Relaxed structures: Cs2MoOBr5

Films of Cs2MoOBr5 with (100) faces were cut to different thicknesses. Each has the bulk's composition, and bare surfaces. Indices refer to the conventional cell of the ordered crystal (I4mm). The in-plane lattice was held at the bulk's, and all atoms relaxed.

The (100) surface of Cs2MoOBr5 (I4mm), 3.7 Å film, spin-polarized, relaxed in HSE06:
9
Lattice="7.7411 0 0 0 10.888 0 0 0 16.5822" pbc="T T F"
Br 2.075 2.746 6.472
Br 5.666 2.746 6.472
Br 3.871 0.191 8.291
Cs 0 0.388 8.291
Mo 3.871 2.945 8.291
O 3.871 4.599 8.291
Cs 0 4.99 8.291
Br 2.075 2.746 10.111
Br 5.666 2.746 10.111

The (100) surface of Cs2MoOBr5 (I4mm), 3.7 Å film, spin-polarized, relaxed in PBEsol:
9
Lattice="7.4803 0 0 0 10.5788 0 0 0 16.5822" pbc="T T F"
Br 1.963 2.658 6.476
Br 5.518 2.658 6.476
Br 3.74 0.14 8.291
Cs 0 0.341 8.291
Mo 3.74 2.868 8.291
O 3.74 4.547 8.291
Cs 0 4.885 8.291
Br 1.963 2.658 10.107
Br 5.518 2.658 10.107

The (100) surface of Cs2MoOBr5 (I4mm), 3.7 Å film, spin-polarized, relaxed in r2SCAN:
9
Lattice="7.6221 0 0 0 10.7602 0 0 0 16.5822" pbc="T T F"
Br 2.014 2.711 6.461
Br 5.608 2.711 6.461
Br 3.811 0.145 8.291
Cs 0 0.335 8.291
Mo 3.811 2.911 8.291
O 3.811 4.582 8.291
Cs 0 4.996 8.291
Br 2.014 2.711 10.121
Br 5.608 2.711 10.121

The (100) surface of Cs2MoOBr5 (I4mm), 7.5 Å film, spin-polarized, relaxed in HSE06:
18
Lattice="7.7411 0 0 0 10.888 0 0 0 20.3225" pbc="T T F"
Br 2.083 2.899 6.624
Br 5.658 2.899 6.624
Br 3.871 0.222 8.226
Cs 0 0.161 8.321
Mo 3.871 2.957 8.399
Cs 0 5.193 8.576
O 3.871 4.589 8.683
Br 1.803 8.032 10.077
Br 5.938 8.032 10.077
Br 2.067 2.588 10.245
Br 5.674 2.588 10.245
O 0 10.033 11.639
Cs 3.871 10.637 11.746
Mo 0 8.401 11.923
Cs 3.871 5.605 12.002
Br 0 5.666 12.096
Br 1.787 8.343 13.698
Br 5.954 8.343 13.698

The (100) surface of Cs2MoOBr5 (I4mm), 7.5 Å film, spin-polarized, relaxed in PBEsol:
18
Lattice="7.4803 0 0 0 10.5788 0 0 0 20.3225" pbc="T T F"
Br 1.965 2.78 6.652
Br 5.516 2.78 6.652
Br 3.74 0.168 8.292
Cs 0 0.127 8.411
Mo 3.74 2.878 8.416
Cs 0 5.074 8.572
O 3.74 4.537 8.698
Br 1.79 7.823 10.06
Br 5.69 7.823 10.06
Br 1.95 2.534 10.263
Br 5.53 2.534 10.263
O 0 9.827 11.624
Cs 3.74 10.364 11.751
Cs 3.74 5.416 11.911
Mo 0 8.167 11.907
Br 0 5.458 12.03
Br 1.776 8.07 13.67
Br 5.705 8.07 13.67

The (100) surface of Cs2MoOBr5 (I4mm), 7.5 Å film, spin-polarized, relaxed in r2SCAN:
18
Lattice="7.6221 0 0 0 10.7602 0 0 0 20.3225" pbc="T T F"
Br 2.02 2.849 6.6
Br 5.602 2.849 6.6
Br 3.811 0.185 8.245
Cs 0 0.118 8.358
Mo 3.811 2.922 8.379
Cs 0 5.17 8.545
O 3.811 4.571 8.672
Br 1.815 7.955 10.08
Br 5.807 7.955 10.08
Br 1.996 2.575 10.242
Br 5.626 2.575 10.242
O 0 9.951 11.651
Cs 3.811 10.55 11.777
Mo 0 8.302 11.944
Cs 3.811 5.498 11.964
Br 0 5.565 12.078
Br 1.791 8.229 13.723
Br 5.832 8.229 13.723

The (100) surface of Cs2MoOBr5 (I4mm), 11.2 Å film, spin-polarized, relaxed in HSE06:
27
Lattice="7.7411 0 0 0 10.888 0 0 0 24.0628" pbc="T T F"
Br 2.081 2.885 6.438
Br 5.66 2.885 6.438
Cs 0 0.214 8.157
Br 3.871 0.219 8.158
Mo 3.871 2.953 8.215
O 3.871 4.587 8.494
Cs 0 5.22 8.471
Br 2.049 2.615 10.044
Br 5.692 2.615 10.044
Br 1.788 8.156 10.217
Br 5.953 8.156 10.217
Cs 3.871 5.336 12.031
Br 0 5.626 12.031
Mo 0 8.392 12.031
O 0 10.045 12.031
Cs 3.871 10.872 12.031
Br 1.788 8.156 13.846
Br 5.953 8.156 13.846
Br 2.049 2.615 14.019
Br 5.692 2.615 14.019
O 3.871 4.587 15.569
Cs 0 5.22 15.592
Mo 3.871 2.953 15.847
Cs 0 0.214 15.906
Br 3.871 0.219 15.904
Br 2.081 2.885 17.624
Br 5.66 2.885 17.624

The (100) surface of Cs2MoOBr5 (I4mm), 11.2 Å film, spin-polarized, relaxed in PBEsol:
27
Lattice="7.4803 0 0 0 10.5788 0 0 0 24.0628" pbc="T T F"
Br 1.964 2.76 6.552
Br 5.517 2.76 6.552
Cs 0 0.168 8.325
Br 3.74 0.161 8.312
Mo 3.74 2.876 8.319
Cs 0 5.095 8.534
O 3.74 4.537 8.591
Br 1.934 2.558 10.146
Br 5.546 2.558 10.146
Br 1.778 7.924 10.226
Br 5.702 7.924 10.226
Cs 3.74 5.197 12.031
Br 0 5.428 12.031
Mo 0 8.165 12.031
O 0 9.845 12.031
Cs 3.74 10.567 12.031
Br 1.778 7.924 13.836
Br 5.702 7.924 13.836
Br 1.934 2.558 13.917
Br 5.546 2.558 13.917
O 3.74 4.537 15.472
Cs 0 5.095 15.528
Cs 0 0.168 15.738
Mo 3.74 2.876 15.744
Br 3.74 0.161 15.751
Br 1.964 2.76 17.511
Br 5.517 2.76 17.511

The (100) surface of Cs2MoOBr5 (I4mm), 11.2 Å film, spin-polarized, relaxed in r2SCAN:
27
Lattice="7.6221 0 0 0 10.7602 0 0 0 24.0628" pbc="T T F"
Br 2.018 2.83 6.465
Br 5.604 2.83 6.465
Cs 0 0.164 8.234
Br 3.811 0.174 8.217
Mo 3.811 2.918 8.248
O 3.811 4.571 8.526
Cs 0 5.194 8.468
Br 1.983 2.597 10.09
Br 5.639 2.597 10.09
Br 1.798 8.069 10.21
Br 5.824 8.069 10.21
Cs 3.811 5.28 12.031
Br 0 5.535 12.031
Mo 0 8.299 12.031
O 0 9.971 12.031
Cs 3.811 10.75 12.031
Br 1.798 8.069 13.853
Br 5.824 8.069 13.853
Br 1.983 2.597 13.972
Br 5.639 2.597 13.972
O 3.811 4.571 15.537
Cs 0 5.194 15.595
Cs 0 0.164 15.829
Br 3.811 0.174 15.846
Mo 3.811 2.918 15.815
Br 2.018 2.83 17.598
Br 5.604 2.83 17.598

The (100) surface of Cs2MoOBr5 (I4mm), 15.0 Å film, spin-polarized, relaxed in HSE06:
36
Lattice="7.7411 0 0 0 10.888 0 0 0 27.8031" pbc="T T F"
Br 2.083 2.848 6.427
Br 5.658 2.848 6.427
Cs 0 0.191 8.175
Br 3.871 0.214 8.178
Mo 3.871 2.944 8.201
Cs 0 5.197 8.417
O 3.871 4.581 8.461
Br 2.05 2.632 10.041
Br 5.691 2.632 10.041
Br 1.795 8.086 10.026
Br 5.946 8.086 10.026
O 0 10.05 11.736
Mo 0 8.397 11.828
Cs 3.871 5.425 11.915
Cs 3.871 0.021 11.952
Br 0 5.645 11.995
Br 1.794 8.252 13.637
Br 5.947 8.252 13.637
Br 2.077 2.808 14.166
Br 5.664 2.808 14.166
Br 3.871 0.201 15.808
Cs 0 5.465 15.851
Cs 0 10.869 15.888
Mo 3.871 2.953 15.975
O 3.871 4.606 16.067
Br 2.076 2.642 17.777
Br 5.666 2.642 17.777
Br 1.82 8.076 17.762
Br 5.921 8.076 17.762
O 0 10.024 19.343
Cs 3.871 10.641 19.386
Cs 3.871 5.635 19.628
Br 0 5.658 19.625
Mo 0 8.387 19.602
Br 1.788 8.292 21.377
Br 5.953 8.292 21.377

The (100) surface of Cs2MoOBr5 (I4mm), 15.0 Å film, spin-polarized, relaxed in PBEsol:
36
Lattice="7.4803 0 0 0 10.5788 0 0 0 27.8031" pbc="T T F"
Br 1.965 2.741 6.592
Br 5.515 2.741 6.592
Cs 0 0.154 8.381
Br 3.74 0.16 8.362
Mo 3.74 2.867 8.358
Cs 0 5.076 8.546
O 3.74 4.529 8.626
Br 1.784 7.87 10.125
Br 5.696 7.87 10.125
Br 1.934 2.563 10.193
Br 5.547 2.563 10.193
O 0 9.849 11.843
Mo 0 8.169 11.922
Cs 3.74 0.015 12.026
Cs 3.74 5.264 11.965
Br 0 5.436 12.056
Br 1.783 7.992 13.718
Br 5.697 7.992 13.718
Br 1.957 2.702 14.085
Br 5.523 2.702 14.085
Br 3.74 0.146 15.747
Cs 0 5.304 15.777
Cs 0 10.554 15.838
Mo 3.74 2.879 15.881
O 3.74 4.559 15.96
Br 1.807 7.853 17.61
Br 5.674 7.853 17.61
Br 1.956 2.581 17.679
Br 5.524 2.581 17.679
O 0 9.818 19.177
Cs 3.74 10.365 19.257
Br 0 5.45 19.441
Cs 3.74 5.443 19.422
Mo 0 8.156 19.446
Br 1.775 8.03 21.211
Br 5.706 8.03 21.211

The (100) surface of Cs2MoOBr5 (I4mm), 15.0 Å film, spin-polarized, relaxed in r2SCAN:
36
Lattice="7.6221 0 0 0 10.7602 0 0 0 27.8031" pbc="T T F"
Br 2.021 2.821 6.47
Br 5.601 2.821 6.47
Cs 0 0.152 8.248
Br 3.811 0.177 8.226
Mo 3.811 2.913 8.252
Cs 0 5.179 8.449
O 3.811 4.565 8.532
Br 1.982 2.6 10.102
Br 5.64 2.6 10.102
Br 1.804 8.024 10.087
Br 5.819 8.024 10.087
O 0 9.971 11.841
Cs 3.811 5.348 11.937
Mo 0 8.3 11.906
Cs 3.811 0.006 11.984
Br 0 5.541 12.02
Br 1.802 8.123 13.715
Br 5.82 8.123 13.715
Br 2.009 2.743 14.088
Br 5.614 2.743 14.088
Br 3.811 0.16 15.783
Cs 0 5.386 15.819
Mo 3.811 2.919 15.897
Cs 0 10.728 15.866
O 3.811 4.591 15.962
Br 2.007 2.644 17.716
Br 5.615 2.644 17.716
Br 1.829 7.98 17.701
Br 5.793 7.98 17.701
O 0 9.945 19.272
Cs 3.811 10.559 19.354
Cs 3.811 5.532 19.555
Br 0 5.557 19.577
Mo 0 8.293 19.551
Br 1.79 8.201 21.333
Br 5.832 8.201 21.333
